Relaxed structures: InAs0.625P0.375/InAs0.375P0.625 on InP(001)

Each layer is strained to the substrate's lattice, and an alloy is one quasirandom cell.

A superlattice of the two layers (As28In48P20), relaxed in r2SCAN:
96
Lattice="8.3226 0 0 0 8.3226 0 0 0 36.5658" pbc="T T T"
In 8.31 4.21 0.748
In 4.173 4.163 0.757
In 4.173 8.321 0.77
In 8.31 8.273 0.761
As 2.08 4.178 2.302
As 6.242 4.178 2.327
As 2.08 8.305 2.325
As 6.242 8.305 2.35
In 2.073 2.091 3.859
In 6.249 2.091 3.874
In 2.12 6.23 3.909
In 6.202 6.23 3.925
As 0.004 2.107 5.441
As 4.157 2.104 5.426
As 0.004 6.219 5.438
P 4.157 6.217 5.426
In 4.16 8.276 6.901
In 0.001 0 6.96
In 0.001 4.165 7.045
In 4.16 4.207 6.987
P 2.098 4.178 8.487
P 6.224 4.178 8.487
As 2.099 8.308 8.49
As 6.223 8.308 8.489
In 2.127 2.125 9.977
In 6.196 2.125 9.98
In 2.083 6.199 10.024
In 6.24 6.2 10.027
As 0.003 2.094 11.497
P 4.159 2.097 11.493
P 0.003 6.224 11.492
P 4.159 6.226 11.492
In 4.157 -0.001 12.939
In 0.005 4.207 13.028
In 4.157 4.162 12.973
In 0.005 8.272 12.995
As 2.101 8.305 14.549
As 6.223 8.306 14.527
As 2.101 4.177 14.574
As 6.223 4.177 14.552
In 2.093 2.074 16.105
In 6.231 2.074 16.076
In 6.187 6.248 16.124
In 2.141 6.248 16.155
As 8.308 2.077 17.641
As 8.31 6.245 17.637
As 4.177 2.077 17.674
P 4.18 6.246 17.672
In 4.208 4.209 19.19
In 8.278 4.163 19.199
In 4.208 8.276 19.197
In 8.278 8.321 19.204
As 2.081 4.178 20.707
P 6.242 4.177 20.716
As 2.081 8.306 20.711
P 6.243 8.307 20.72
In 2.089 2.081 22.243
In 6.236 2.081 22.166
In 6.28 6.241 22.216
In 2.04 6.241 22.292
As 4.183 2.081 23.777
As 8.303 2.081 23.762
As 4.18 6.242 23.773
P 8.302 6.242 23.762
In 4.165 4.164 25.336
In 8.316 4.207 25.278
In 4.166 8.32 25.336
In 8.316 8.277 25.278
P 2.062 4.176 26.772
P 6.259 4.176 26.772
P 2.062 8.308 26.772
P 6.259 8.307 26.772
In 2.033 2.081 28.221
In 6.286 2.081 28.205
In 2.078 6.242 28.268
In 6.245 6.242 28.251
As 4.17 2.081 29.729
P 8.31 2.081 29.726
P 4.173 6.241 29.724
P 8.312 6.241 29.725
In 4.204 4.209 31.242
In 8.282 4.163 31.188
In 4.204 8.275 31.239
In 8.283 8.321 31.186
As 2.063 4.177 32.731
P 6.263 4.177 32.73
As 2.063 8.306 32.728
P 6.263 8.307 32.726
In 6.256 2.079 34.175
In 6.297 6.244 34.223
In 2.07 2.079 34.264
In 2.024 6.244 34.311
As 4.188 2.077 35.769
As 8.298 2.077 35.803
As 4.184 6.245 35.766
P 8.297 6.245 35.797
